Relaxed structures from a DFT study of Al substituting for Ni at the coincidence interface of NiAl(110) with O-terminated α-quartz SiO2(0001)

They can include metastable forms and reference structures, such as a clean host or a free molecule. Learned potentials proposed many of the starting structures, and made any amorphous part.

A periodic cell (Al93Ni91O96Si40), relaxed in r2SCAN with the first 54 atoms held:
320
Lattice="8.5906 0 0 0 20.2483 0 -0.2055 -1.1179 22.9978" pbc="T T T"
Al 0.323 1.729 0.011
Al 5.979 9.548 0.025
Al 0.394 13.598 -0.001
Ni 4.376 11.595 0.145
Ni 4.623 15.631 0.084
Ni 7.573 15.771 0.084
Al 6.074 5.73 0.183
Ni 1.766 19.882 0.2
Ni 4.412 19.917 0.238
Ni 7.407 20.069 0.189
Ni 7.306 3.6 0.286
Ni 2.131 4.267 0.263
Ni 1.568 7.398 0.301
Ni 7.726 11.599 0.334
Ni 4.506 3.777 0.377
Ni 7.671 7.635 0.387
Ni 3.167 9.546 0.438
Ni 1.755 11.624 0.533
O 2.204 10.683 20.132
Si 1.721 12.199 20.113
Si 6.151 -0.818 20.418
Si 1.805 7.101 20.401
Si 5.924 9.851 20.381
Si 6.051 14.707 20.443
Si 1.688 17.089 20.406
Si 5.831 4.633 20.533
Si 1.35 2.234 20.606
O 5.475 0.411 21.19
O 1.165 8.38 21.202
O 6.087 8.532 21.294
O 2.344 15.921 21.348
O 1.01 3.581 21.419
O 5.422 11.062 21.354
O 6.557 13.489 21.383
O 5.229 15.69 21.448
O 6.41 18.176 21.432
O 2.326 6.003 21.451
Al 2.36 9.73 21.535
O 0.728 17.831 21.503
O 6.87 3.853 21.569
O 1.46 12.817 21.64
O 1.416 0.973 21.668
O 4.889 5.296 21.715
Al -0.101 4.444 22.546
Al 3.287 5 22.596
Al 5.874 12.322 22.563
Al 5.809 16.915 22.613
Al 5.644 0.659 22.918
Al 0.334 8.46 22.94
Al 3.006 16.685 22.894
Al 0.069 16.781 22.876
Al 2.833 0.674 22.972
Al 2.891 12.56 22.989
Ni 1.487 14.754 22.977
Ni 4.698 13.737 1.826
Ni 4.657 17.794 1.839
Ni 7.375 17.818 1.774
Ni 7.424 13.741 1.92
Al 3.174 15.75 1.945
Ni 1.735 17.771 1.906
Ni 7.421 1.654 2
Al 0.363 3.661 2.026
Al 0.325 15.741 1.973
Al 6.057 15.766 1.982
Al 0.27 19.824 2.041
Ni 1.722 1.564 2.053
Ni 4.563 1.614 2.063
Ni 4.495 5.676 2.067
Ni 7.556 5.657 2.064
Al 3.198 7.74 2.057
Al 6.008 7.654 2.085
Ni 7.479 9.668 2.055
Al 6.045 11.715 2.064
Ni 1.756 13.713 2.093
Al 3.121 19.816 2.118
Al 6 19.866 2.054
Al 3.115 3.6 2.245
Al 6.001 3.669 2.197
Ni 1.764 5.708 2.18
Ni 4.722 9.714 2.187
Al 3.268 11.695 2.247
Al 0.37 7.707 2.266
Ni 1.69 9.728 2.312
Al 0.283 11.725 2.315
Al 0.276 17.776 3.93
Al 6.027 13.762 4.047
Ni 1.751 15.755 3.962
Ni 4.615 15.786 3.99
Ni 7.455 15.764 4.013
Al 3.173 17.78 3.951
Al 6.034 17.799 3.965
Ni 4.591 19.813 4.049
Ni 7.46 19.819 4.047
Al 0.281 1.603 4.069
Al 3.138 1.593 4.119
Al 6.031 1.607 4.088
Ni 7.495 3.629 4.099
Al 6.034 5.649 4.105
Al 0.315 5.658 4.141
Ni 4.608 7.662 4.082
Ni 7.441 7.66 4.11
Al 0.296 13.762 4.108
Al 3.216 13.758 4.077
Ni 1.686 19.818 4.071
Ni 1.681 3.626 4.167
Ni 4.587 3.627 4.156
Al 3.161 5.658 4.161
Ni 1.796 7.696 4.169
Al 0.283 9.712 4.215
Al 3.214 9.706 4.197
Al 6.066 9.699 4.16
Ni 1.775 11.724 4.23
Ni 4.661 11.722 4.206
Ni 7.419 11.757 4.207
Ni 1.719 17.812 5.933
Al 6.02 15.785 6.048
Ni 4.552 17.822 6
Ni 7.497 17.778 5.983
Al 6.036 19.833 6.044
Ni 1.675 1.602 6.146
Ni 4.601 1.641 6.104
Ni 7.482 1.611 6.132
Ni 7.489 5.665 6.142
Al 6.03 7.671 6.132
Ni 1.769 13.737 6.141
Al 0.352 15.771 6.055
Al 3.139 15.781 6.051
Al 0.282 19.823 6.095
Al 3.135 19.843 6.073
Al 3.117 3.636 6.153
Al 6.065 3.634 6.155
Al 0.304 3.651 6.194
Ni 4.606 5.628 6.15
Ni 1.714 5.692 6.176
Al 0.307 7.701 6.16
Al 3.197 7.685 6.154
Ni 1.746 9.732 6.214
Ni 4.631 9.705 6.22
Ni 7.461 9.717 6.183
Al 0.298 11.743 6.229
Al 3.204 11.737 6.212
Al 6.047 11.753 6.228
Ni 4.599 13.772 6.151
Ni 7.462 13.777 6.163
Al 6.014 17.821 7.929
Ni 7.533 15.793 8.046
Al 0.33 17.803 8.007
Al 3.106 17.829 8.007
Ni 4.595 19.83 8.022
Al 3.138 1.606 8.07
Al 6.039 1.584 8.091
Ni 4.537 3.636 8.119
Al 3.156 5.666 8.142
Al 6.081 5.656 8.104
Ni 1.79 7.708 8.132
Ni 7.434 7.706 8.132
Al 0.353 13.767 8.139
Ni 4.518 15.8 8.073
Ni 7.449 19.836 8.11
Ni 1.687 -0.392 8.171
Al 0.286 1.611 8.191
Ni 7.547 3.648 8.235
Al 0.281 5.718 8.223
Ni 4.604 7.68 8.157
Al 0.291 9.71 8.204
Al 3.186 9.702 8.192
Al 6.066 9.721 8.174
Al 3.213 13.752 8.205
Al 5.981 13.77 8.188
Ni 1.72 3.66 8.288
Ni 4.622 11.711 8.263
Ni 1.787 11.752 8.25
Ni 7.427 11.772 8.32
Ni 1.777 15.752 8.278
Ni 4.629 17.733 9.829
Ni 7.371 17.841 9.824
Ni 4.576 1.655 9.932
Al 6.056 15.783 9.945
Ni 1.808 1.629 10.025
Ni 1.765 5.681 10.026
Ni 4.665 5.73 9.96
Ni 4.671 9.683 10.027
Ni 7.484 13.823 9.957
Ni 1.684 17.904 10.005
Ni 7.374 1.684 10.054
Al 5.976 3.647 10.051
Ni 7.398 5.631 10.142
Ni 0.318 7.661 10.055
Ni 7.437 9.644 10.102
Ni 1.727 9.725 10.055
Ni 1.746 13.699 10.087
Al 3.293 -0.424 10.159
Ni 5.929 -0.436 10.186
Al 6.08 7.695 10.227
Al 3.234 11.65 10.344
Al 0.313 11.758 10.322
Al 0.282 15.925 10.292
Al 0.082 -0.357 10.363
Al 3.141 7.698 10.418
Al 3.147 15.895 10.396
Al 3.243 3.706 10.481
Al 0.382 3.612 10.6
Al 6.02 11.825 10.554
O 4.516 12.387 11.623
O 7.628 11.287 11.674
O 3.107 14.591 11.673
Al 6.042 18.002 11.829
Al 5.595 1.061 11.993
O 0.091 15.401 11.976
Al 0.932 8.017 12.211
O 0.235 -0.39 12.305
O 3.634 4.141 12.259
O 0.643 4.182 12.308
Al 5.262 5.385 12.285
O 7.069 5.586 12.298
O 2.758 7.951 12.293
Al 1.363 18.445 12.258
O 4.546 17.322 12.505
Si 3.894 13.547 12.657
O 7.092 1.531 12.759
O 7.187 17.434 12.995
O 2.723 19.212 13.016
O 4.435 1.707 13.114
O 0.452 9.417 13.089
Si 8.346 5.177 13.181
O 4.982 6.841 13.155
Si 8.133 10.717 13.163
Si 8.162 16.209 13.241
Si 8.25 0.676 13.429
Si 4.009 3.165 13.51
Si 3.817 7.819 13.543
O 5.072 14.312 13.488
Si 3.95 18.357 13.565
O 0.624 6.599 13.692
O 2.915 12.738 13.702
O 0.967 17.177 13.687
O 0.378 11.949 13.818
O 5.298 4.168 13.938
O 5.218 19.369 13.852
O 0.812 1.664 13.969
O 4.404 9.259 13.996
O 6.786 10.39 13.969
O 7.53 15.16 14.31
O 7.794 4.587 14.602
O 7.641 -0.185 14.681
O 2.938 3.088 14.709
Si 1.734 12.167 14.685
O 2.982 7.168 14.766
Si 6.063 14.59 14.76
Si 5.702 9.644 14.882
O 3.381 17.557 14.871
Si 1.81 17.301 15.139
Si 6.16 -0.618 15.161
Si 1.749 2.095 15.199
Si 6.316 4.392 15.224
Si 1.451 6.93 15.162
O 2.03 10.753 15.442
O 6.217 13.177 15.522
O 6.295 8.303 15.582
O 0.94 8.304 15.841
O 1.478 13.258 15.848
O 5.462 15.686 15.792
O 1.525 15.882 15.773
O 2.271 0.73 15.874
O 5.454 0.565 15.99
O 5.836 5.702 16.02
O 5.289 10.704 16.016
O 6.175 18.273 15.999
O 1.217 18.514 16.001
O 6.223 3.088 16.136
O 1.396 5.651 16.123
O 0.979 2.98 16.318
Si 1.547 9.659 16.55
Si 5.73 12.119 16.646
Si 6.058 7.16 16.697
Si 1.534 14.594 16.733
Si 1.746 -0.447 16.842
Si 5.777 16.924 16.79
Si 5.684 1.814 16.971
Si 1.239 4.364 17.104
O 2.836 9.257 17.432
O 4.406 12.627 17.405
O 0.371 10.253 17.489
O 7.39 7.055 17.617
O 4.766 7.496 17.595
O 2.893 14.711 17.595
O 0.494 0.069 17.704
O 4.27 2.193 17.656
O 6.944 11.934 17.674
O 0.209 14.66 17.655
O 7.093 16.647 17.684
O 4.441 17.145 17.685
O 3.016 19.382 17.725
O 2.583 4.218 18.028
O -0.112 4.631 17.964
O 6.79 1.415 18.054
Si 3.866 8.543 18.442
Si 3.851 13.725 18.438
Si 8.056 11.131 18.509
Si 8.167 15.842 18.562
Si 3.888 18.36 18.611
Si 7.952 5.985 18.688
Si 8.065 0.736 18.754
Si 3.606 3.17 18.753
O 0.829 16.726 19.083
O 4.814 9.601 19.203
O 0.366 12.268 19.244
O 5.12 14.411 19.153
O 5.214 19.068 19.157
O 0.649 6.57 19.432
O 0.202 1.945 19.529
O 4.851 3.888 19.507
O 3.048 7.686 19.553
O 7.326 10.207 19.619
O 2.921 13.108 19.58
O 6.742 5.655 19.702
O 7.596 -0.402 19.79
O 2.775 2.327 19.848
O 7.43 15.331 19.889
O 2.96 17.921 19.853

A periodic cell (Al93Ni91O96Si40), relaxed in r2SCAN with the first 54 atoms held:
320
Lattice="8.5906 0 0 0 20.2483 0 -0.2055 -1.1179 22.9978" pbc="T T T"
Al 0.323 1.729 0.011
Al 5.979 9.548 0.025
Al 0.394 13.598 -0.001
Ni 4.376 11.595 0.145
Ni 4.623 15.631 0.084
Ni 7.573 15.771 0.084
Al 6.074 5.73 0.183
Ni 1.766 19.882 0.2
Ni 4.412 19.917 0.238
Ni 7.407 20.069 0.189
Ni 7.306 3.6 0.286
Ni 2.131 4.267 0.263
Ni 1.568 7.398 0.301
Ni 7.726 11.599 0.334
Ni 4.506 3.777 0.377
Ni 7.671 7.635 0.387
Ni 3.167 9.546 0.438
Ni 1.755 11.624 0.533
O 2.204 10.683 20.132
Si 1.721 12.199 20.113
Si 6.151 -0.818 20.418
Si 1.805 7.101 20.401
Si 5.924 9.851 20.381
Si 6.051 14.707 20.443
Si 1.688 17.089 20.406
Si 5.831 4.633 20.533
Si 1.35 2.234 20.606
O 5.475 0.411 21.19
O 1.165 8.38 21.202
O 6.087 8.532 21.294
O 2.344 15.921 21.348
O 1.01 3.581 21.419
O 5.422 11.062 21.354
O 6.557 13.489 21.383
O 5.229 15.69 21.448
O 6.41 18.176 21.432
O 2.326 6.003 21.451
Al 2.36 9.73 21.535
O 0.728 17.831 21.503
O 6.87 3.853 21.569
O 1.46 12.817 21.64
O 1.416 0.973 21.668
O 4.889 5.296 21.715
Al -0.101 4.444 22.546
Al 3.287 5 22.596
Al 5.874 12.322 22.563
Al 5.809 16.915 22.613
Al 5.644 0.659 22.918
Al 0.334 8.46 22.94
Al 3.006 16.685 22.894
Al 0.069 16.781 22.876
Al 2.833 0.674 22.972
Al 2.891 12.56 22.989
Ni 1.487 14.754 22.977
Ni 4.699 13.73 1.823
Ni 4.662 17.786 1.841
Ni 7.377 17.81 1.773
Ni 7.428 13.734 1.92
Al 3.174 15.741 1.94
Ni 1.739 17.765 1.904
Ni 7.425 1.646 2.01
Al 0.366 3.65 2.034
Al 0.331 15.731 1.968
Al 6.061 15.756 1.974
Al 0.269 19.816 2.046
Ni 1.724 1.553 2.063
Ni 4.571 1.605 2.073
Ni 7.56 5.647 2.063
Ni 4.501 5.668 2.07
Al 6.012 7.644 2.085
Al 3.202 7.73 2.053
Ni 7.482 9.659 2.06
Al 6.047 11.705 2.066
Ni 1.759 13.7 2.098
Al 3.129 19.808 2.122
Al 6.005 19.858 2.06
Al 3.118 3.587 2.25
Al 6.005 3.655 2.202
Ni 1.771 5.698 2.183
Ni 4.724 9.701 2.193
Al 3.271 11.68 2.248
Al 0.373 7.693 2.267
Ni 1.692 9.715 2.309
Al 0.285 11.711 2.317
Al 0.278 17.759 3.921
Al 3.19 17.761 3.946
Al 6.036 13.735 4.043
Ni 1.757 15.74 3.957
Ni 7.461 15.741 4
Ni 4.624 15.755 3.972
Al 6.042 17.777 3.966
Al 0.287 1.583 4.089
Al 3.147 1.572 4.132
Al 6.041 1.586 4.111
Ni 7.5 3.611 4.112
Al 0.322 5.635 4.143
Al 6.04 5.628 4.106
Ni 4.612 7.645 4.08
Ni 7.446 7.64 4.108
Al 0.301 13.74 4.109
Al 3.223 13.735 4.076
Ni 1.695 19.798 4.065
Ni 4.607 19.791 4.064
Ni 7.46 19.799 4.065
Ni 1.688 3.603 4.18
Ni 4.597 3.607 4.164
Al 3.167 5.634 4.166
Ni 1.804 7.67 4.167
Al 0.292 9.689 4.217
Al 3.215 9.685 4.198
Al 6.071 9.677 4.162
Ni 1.779 11.707 4.236
Ni 4.667 11.699 4.214
Ni 7.426 11.731 4.214
Ni 1.73 17.781 5.9
Al 0.363 15.734 6.044
Al 3.144 15.745 6.033
Al 6.042 15.741 6.038
Ni 7.5 17.741 5.978
Ni 4.577 17.782 6.01
Ni 4.608 1.595 6.131
Ni 4.62 5.601 6.144
Ni 7.492 5.636 6.137
Al 6.037 7.635 6.131
Ni 1.773 13.701 6.149
Ni 4.618 13.729 6.143
Al 0.305 19.791 6.091
Al 3.148 19.807 6.072
Al 6.041 19.795 6.085
Ni 1.694 1.574 6.173
Ni 7.496 1.567 6.174
Al 0.307 3.613 6.216
Al 3.136 3.598 6.169
Al 6.072 3.592 6.176
Ni 1.719 5.645 6.183
Al 3.202 7.649 6.155
Al 0.318 7.663 6.158
Ni 1.754 9.698 6.217
Ni 4.638 9.666 6.217
Ni 7.468 9.678 6.181
Al 0.303 11.704 6.239
Al 3.212 11.699 6.216
Al 6.057 11.72 6.239
Ni 7.473 13.729 6.165
Ni 7.598 15.732 8.027
Ni 4.505 15.774 8.008
Al 6.058 17.721 7.957
Al 0.351 17.755 7.973
Al 3.099 17.777 7.988
Al 3.165 1.56 8.11
Al 6.05 1.557 8.125
Al 3.169 5.622 8.138
Al 6.088 5.599 8.11
Ni 7.446 7.649 8.123
Ni 1.795 7.665 8.134
Ni 4.554 19.782 8.081
Ni 7.51 19.786 8.124
Al 0.309 1.574 8.233
Ni 4.54 3.574 8.162
Al 0.292 5.667 8.233
Ni 4.614 7.631 8.154
Al 0.294 9.671 8.197
Al 3.198 9.657 8.193
Al 6.077 9.675 8.169
Al 0.376 13.703 8.154
Al 3.225 13.706 8.192
Al 5.97 13.795 8.223
Ni 1.73 19.812 8.166
Ni 1.744 3.608 8.304
Ni 7.559 3.589 8.283
Ni 1.807 11.701 8.261
Ni 4.636 11.679 8.263
Ni 7.408 11.742 8.343
Ni 1.784 15.689 8.294
Ni 6.067 15.761 9.834
Ni 4.601 17.753 9.805
Ni 7.5 13.77 9.935
Ni 7.466 17.79 9.86
Ni 1.795 5.64 10.028
Ni 4.665 5.67 9.966
Ni 4.686 9.624 10.021
Ni 1.671 17.757 9.965
Al 5.989 19.712 10.039
Ni 4.584 1.496 10.05
Ni 1.856 1.583 10.061
Al 5.975 3.574 10.083
Ni 7.397 5.572 10.143
Ni 0.325 7.61 10.059
Ni 7.458 9.578 10.091
Ni 1.718 9.687 10.052
Ni 1.805 13.618 10.105
Ni 7.41 1.605 10.153
Al 6.087 7.64 10.22
Al 0.278 -0.398 10.284
Al 0.308 11.723 10.329
Al 0.254 15.792 10.344
Al 3.324 15.771 10.327
Al 3.146 7.661 10.423
Al 3.264 11.589 10.35
Al 3.182 19.71 10.43
Al 3.262 3.645 10.516
Al 0.414 3.589 10.605
Al 6.049 11.71 10.57
O 4.578 12.317 11.632
O 3.174 14.512 11.641
O 7.628 11.3 11.707
Al 5.914 17.112 11.715
O 0.263 15.298 12.064
Al 5.429 1.138 12.168
Al 0.927 8.043 12.203
Al 1.328 18.33 12.183
O 0.298 -0.451 12.314
O 0.635 4.173 12.317
O 3.615 4.155 12.29
Al 5.255 5.415 12.284
O 7.061 5.575 12.301
O 2.754 7.966 12.299
O 2.897 19.172 12.507
O 7.096 1.424 12.592
Si 3.96 13.491 12.647
O 4.538 17.095 12.785
O 7.183 17.248 12.895
O 4.999 6.892 13.131
O 0.445 9.423 13.112
Si 8.341 5.179 13.182
Si 8.137 10.732 13.19
Si 8.231 16.117 13.268
Si 8.255 0.638 13.365
O 4.454 1.813 13.399
Si 4 18.427 13.442
Si 3.817 7.839 13.545
O 5.152 14.259 13.467
Si 3.944 3.284 13.618
O 0.617 6.597 13.695
O 2.966 12.71 13.701
O 0.956 17.238 13.704
O 5.209 19.517 13.706
O 0.401 11.962 13.828
O 0.748 1.689 13.939
O 5.229 4.29 14.014
O 4.395 9.274 14.024
O 6.791 10.413 14.006
O 7.59 15.119 14.381
O 7.614 -0.168 14.632
O 7.776 4.582 14.598
O 2.798 3.198 14.743
Si 1.762 12.187 14.684
O 2.989 7.146 14.756
Si 6.094 14.559 14.774
O 3.252 18 14.821
Si 5.704 9.65 14.902
Si 6.125 -0.601 15.078
Si 1.66 2.123 15.196
Si 1.454 6.929 15.157
Si 1.791 17.416 15.155
Si 6.312 4.416 15.257
O 2.034 10.784 15.469
O 6.224 13.155 15.548
O 6.303 8.3 15.582
O 1.722 15.941 15.718
O 2.203 0.733 15.822
O 0.959 8.311 15.834
O 1.519 13.323 15.81
O 5.45 15.664 15.776
O 6.117 18.229 15.811
O 5.452 0.524 16.007
O 6.203 3.063 16.096
O 1.379 5.649 16.12
O 5.884 5.702 16.109
O 5.289 10.689 16.056
O 1.111 18.516 16.101
O 0.894 2.969 16.348
Si 1.541 9.673 16.554
Si 6.07 7.189 16.729
Si 5.716 12.112 16.675
Si 1.574 14.661 16.692
Si 5.753 16.946 16.726
Si 1.704 -0.409 16.856
Si 5.663 1.805 16.958
Si 1.202 4.367 17.105
O 4.382 12.64 17.401
O 2.82 9.276 17.45
O 0.346 10.259 17.477
O 0.202 14.778 17.538
O 4.246 2.206 17.627
O 4.757 7.521 17.592
O 2.881 14.735 17.633
O 4.409 17.216 17.594
O 2.985 -0.808 17.738
O 0.47 0.15 17.706
O 7.393 7.122 17.664
O 6.918 11.945 17.718
O 7.058 16.728 17.66
O 2.552 4.21 18.021
O -0.149 4.659 17.954
O 6.75 1.444 18.073
Si 3.857 8.558 18.448
Si 3.841 13.732 18.449
Si 8.051 11.135 18.518
Si 8.142 15.895 18.52
Si 3.872 18.391 18.587
Si 3.594 3.175 18.743
Si 7.941 6.01 18.7
Si 8.033 0.774 18.767
O 0.803 16.75 19.088
O 4.814 9.613 19.203
O 0.375 12.278 19.23
O 5.11 14.416 19.158
O 5.208 19.065 19.155
O 0.653 6.56 19.438
O 4.84 3.892 19.502
O 0.17 1.973 19.555
O 3.048 7.691 19.556
O 7.335 10.206 19.632
O 2.926 13.105 19.594
O 6.73 5.668 19.707
O 7.588 -0.394 19.78
O 2.766 2.318 19.831
O 7.413 15.319 19.828
O 2.959 17.905 19.821

A periodic cell (Al93Ni91O96Si40), relaxed in r2SCAN with the first 54 atoms held:
320
Lattice="8.5906 0 0 0 20.2483 0 -0.2055 -1.1179 22.9978" pbc="T T T"
Al 0.323 1.729 0.011
Al 5.979 9.548 0.025
Al 0.394 13.598 -0.001
Ni 4.376 11.595 0.145
Ni 4.623 15.631 0.084
Ni 7.573 15.771 0.084
Al 6.074 5.73 0.183
Ni 1.766 19.882 0.2
Ni 4.412 19.917 0.238
Ni 7.407 20.069 0.189
Ni 7.306 3.6 0.286
Ni 2.131 4.267 0.263
Ni 1.568 7.398 0.301
Ni 7.726 11.599 0.334
Ni 4.506 3.777 0.377
Ni 7.671 7.635 0.387
Ni 3.167 9.546 0.438
Ni 1.755 11.624 0.533
O 2.204 10.683 20.132
Si 1.721 12.199 20.113
Si 6.151 -0.818 20.418
Si 1.805 7.101 20.401
Si 5.924 9.851 20.381
Si 6.051 14.707 20.443
Si 1.688 17.089 20.406
Si 5.831 4.633 20.533
Si 1.35 2.234 20.606
O 5.475 0.411 21.19
O 1.165 8.38 21.202
O 6.087 8.532 21.294
O 2.344 15.921 21.348
O 1.01 3.581 21.419
O 5.422 11.062 21.354
O 6.557 13.489 21.383
O 5.229 15.69 21.448
O 6.41 18.176 21.432
O 2.326 6.003 21.451
Al 2.36 9.73 21.535
O 0.728 17.831 21.503
O 6.87 3.853 21.569
O 1.46 12.817 21.64
O 1.416 0.973 21.668
O 4.889 5.296 21.715
Al -0.101 4.444 22.546
Al 3.287 5 22.596
Al 5.874 12.322 22.563
Al 5.809 16.915 22.613
Al 5.644 0.659 22.918
Al 0.334 8.46 22.94
Al 3.006 16.685 22.894
Al 0.069 16.781 22.876
Al 2.833 0.674 22.972
Al 2.891 12.56 22.989
Ni 1.487 14.754 22.977
Ni 4.698 13.74 1.825
Ni 4.658 17.798 1.836
Ni 7.372 17.821 1.77
Ni 7.423 13.746 1.918
Al 3.173 15.754 1.942
Ni 1.733 17.777 1.903
Ni 7.417 1.659 1.995
Al 0.358 3.667 2.031
Al 0.324 15.745 1.97
Al 6.055 15.77 1.979
Al 0.266 19.832 2.037
Ni 1.718 1.57 2.055
Ni 4.562 1.62 2.062
Ni 4.491 5.681 2.067
Ni 7.552 5.665 2.066
Al 3.192 7.745 2.056
Al 6.001 7.66 2.081
Ni 7.477 9.67 2.053
Al 6.047 11.72 2.07
Ni 1.753 13.717 2.095
Al 3.12 19.824 2.115
Al 5.999 19.874 2.052
Al 3.112 3.607 2.247
Al 6 3.675 2.202
Ni 1.76 5.71 2.183
Ni 4.717 9.723 2.19
Al 3.265 11.705 2.249
Al 0.372 7.714 2.265
Ni 1.69 9.737 2.312
Al 0.278 11.731 2.319
Al 0.266 17.788 3.917
Al 3.176 17.792 3.939
Al 6.027 13.771 4.047
Ni 1.746 15.77 3.957
Ni 4.613 15.794 3.986
Ni 7.451 15.774 4.006
Al 6.033 17.808 3.958
Ni 4.594 19.824 4.043
Ni 7.452 19.832 4.043
Al 0.271 1.619 4.069
Al 3.135 1.604 4.118
Al 6.029 1.621 4.092
Ni 7.488 3.655 4.116
Al 0.312 5.671 4.142
Al 6.023 5.661 4.106
Ni 4.594 7.675 4.078
Ni 7.436 7.674 4.099
Al 0.292 13.774 4.107
Al 3.21 13.769 4.081
Ni 1.678 19.832 4.06
Ni 1.677 3.638 4.172
Ni 4.581 3.633 4.162
Al 3.155 5.667 4.167
Ni 1.795 7.705 4.172
Al 0.286 9.722 4.213
Al 3.202 9.72 4.198
Al 6.06 9.714 4.159
Ni 1.765 11.739 4.237
Ni 4.658 11.741 4.21
Ni 7.422 11.766 4.234
Ni 1.713 17.832 5.896
Al 0.352 15.787 6.048
Al 3.129 15.793 6.039
Al 6.019 15.797 6.044
Ni 4.559 17.837 5.989
Ni 7.486 17.788 5.981
Al 6.033 19.847 6.045
Ni 1.667 1.616 6.141
Ni 7.477 1.629 6.147
Ni 4.595 1.652 6.112
Ni 7.481 5.686 6.139
Al 6.007 7.686 6.101
Al 0.275 19.841 6.083
Al 3.128 19.861 6.053
Al 6.055 3.646 6.162
Al 0.297 3.667 6.201
Al 3.108 3.65 6.16
Ni 4.588 5.644 6.162
Ni 1.706 5.702 6.187
Al 0.311 7.715 6.155
Al 3.18 7.701 6.174
Ni 1.746 9.747 6.231
Ni 4.601 9.731 6.209
Ni 7.466 9.729 6.164
Al 3.187 11.757 6.216
Al 6.048 11.781 6.249
Ni 1.749 13.752 6.152
Ni 4.598 13.785 6.153
Ni 7.467 13.797 6.165
Al 0.288 11.756 6.252
Al 6.019 17.805 7.938
Ni 7.397 7.703 8.046
Ni 4.469 15.847 8.038
Ni 7.579 15.807 8.032
Al 0.343 17.823 7.973
Al 3.074 17.856 7.955
Ni 4.569 19.845 8
Al 3.129 1.627 8.071
Al 6.032 1.584 8.102
Ni 4.52 3.652 8.129
Al 6.079 5.649 8.103
Al 6.062 9.731 8.115
Ni 7.456 19.842 8.104
Ni 1.683 -0.366 8.159
Al 0.276 1.625 8.199
Ni 7.544 3.653 8.241
Al 3.128 5.69 8.162
Al 0.262 5.751 8.234
Ni 1.773 7.735 8.184
Ni 4.614 7.698 8.157
Al 0.265 9.71 8.22
Al 3.207 9.72 8.236
Ni 4.6 11.751 8.245
Al 0.352 13.786 8.17
Al 3.207 13.768 8.21
Al 5.973 13.895 8.198
Ni 1.703 3.681 8.296
Ni 1.757 11.759 8.268
Ni 1.785 15.77 8.306
Ni 7.432 11.764 8.401
Ni 4.561 17.826 9.747
Ni 7.416 17.883 9.786
Ni 4.565 1.644 9.941
Ni 6.04 15.882 9.854
Ni 1.803 1.637 10.022
Ni 4.653 5.69 9.952
Ni 1.718 9.718 10.047
Ni 7.451 13.868 9.982
Ni 1.685 17.901 9.98
Ni 7.366 1.669 10.075
Al 5.967 3.621 10.052
Ni 1.712 5.734 10.05
Ni 0.161 7.752 10.088
Ni 4.842 9.738 10.051
Ni 1.789 13.791 10.117
Ni 5.916 -0.455 10.15
Al 3.268 -0.407 10.18
Ni 7.411 5.565 10.158
Al 6.058 7.595 10.177
Al 3.164 11.641 10.34
Al 5.782 12.136 10.328
Al 0.225 15.96 10.291
Al 0.098 -0.352 10.358
Al 3.196 7.718 10.376
Al 0.353 11.941 10.377
Al 3.277 15.932 10.422
Al 3.222 3.706 10.48
Al 7.424 9.693 10.513
Al 0.379 3.605 10.616
O 4.436 12.442 11.598
O 7.978 10.995 11.704
O 3.087 14.649 11.704
Al 5.974 17.633 11.684
Al 5.553 0.977 12.015
O 0.101 15.376 11.964
O 2.822 7.902 12.236
Al 0.988 7.951 12.222
Al 1.358 18.424 12.236
O 0.237 -0.409 12.295
O 3.643 4.137 12.255
O 0.655 4.152 12.33
Al 5.274 5.361 12.286
O 7.08 5.545 12.308
O 4.502 17.225 12.565
O 7.071 1.484 12.721
Si 3.876 13.591 12.671
O 7.152 17.375 12.937
O 2.747 19.2 12.933
O 4.412 1.689 13.11
Si 8.355 5.149 13.199
O 5 6.794 13.191
Si 8.162 16.188 13.226
O 0.678 9.3 13.272
Si 8.339 10.586 13.269
Si 8.237 0.652 13.412
Si 4.003 3.15 13.505
Si 3.854 7.817 13.515
O 5.096 14.317 13.472
Si 3.956 18.357 13.546
O 0.65 6.563 13.696
O 2.947 12.77 13.75
O 0.947 17.185 13.683
O 5.198 19.393 13.83
O 5.302 4.135 13.943
O 4.479 9.258 13.92
O 0.453 11.905 13.879
O 0.781 1.658 13.961
O 6.923 10.277 13.963
O 7.55 15.152 14.317
O 7.795 4.576 14.623
O 7.631 -0.202 14.667
O 2.921 3.075 14.694
O 2.98 7.24 14.748
Si 1.8 12.163 14.747
Si 5.756 9.619 14.849
Si 6.075 14.591 14.753
O 3.354 17.624 14.88
Si 6.145 -0.629 15.138
Si 1.795 17.308 15.137
Si 1.733 2.08 15.186
Si 6.312 4.37 15.231
Si 1.466 6.938 15.165
O 2.095 10.744 15.493
O 6.236 13.18 15.515
O 6.279 8.275 15.591
O 2.25 0.706 15.85
O 5.458 15.678 15.786
O 1.556 15.869 15.752
O 0.943 8.28 15.9
O 5.326 10.714 15.944
O 1.506 13.245 15.901
O 5.455 0.546 15.995
O 5.823 5.675 16.032
O 6.165 18.254 15.963
O 1.18 18.495 16.022
O 6.226 3.066 16.142
O 1.443 5.64 16.107
O 0.984 2.97 16.316
Si 1.567 9.643 16.579
Si 5.743 12.113 16.625
Si 6.051 7.133 16.704
Si 1.553 14.607 16.746
Si 1.732 -0.458 16.839
Si 5.772 16.921 16.778
Si 5.682 1.794 16.975
Si 1.256 4.359 17.091
O 4.414 12.618 17.385
O 2.852 9.238 17.457
O 0.387 10.255 17.5
O 7.391 7.041 17.613
O 4.769 7.465 17.616
O 2.913 14.724 17.607
O 0.493 0.075 17.707
O 4.268 2.178 17.659
O 6.945 11.916 17.664
O 0.221 14.68 17.655
O 7.088 16.652 17.676
O 4.442 17.149 17.679
O 3.007 19.377 17.72
O -0.095 4.633 17.95
O 2.593 4.21 18.024
O 6.782 1.404 18.067
Si 3.862 13.712 18.43
Si 3.881 8.523 18.458
Si 8.06 11.13 18.512
Si 8.163 15.854 18.561
Si 3.887 18.361 18.607
Si 7.961 5.978 18.683
Si 8.063 0.734 18.759
Si 3.611 3.162 18.753
O 0.823 16.739 19.084
O 4.826 9.597 19.198
O 0.364 12.273 19.247
O 5.13 14.393 19.151
O 5.212 19.071 19.156
O 0.656 6.574 19.424
O 0.199 1.946 19.533
O 4.854 3.884 19.507
O 3.064 7.682 19.578
O 7.329 10.21 19.625
O 2.926 13.095 19.568
O 6.753 5.644 19.7
O 7.6 -0.406 19.795
O 2.776 2.325 19.851
O 7.426 15.338 19.886
O 2.963 17.918 19.851
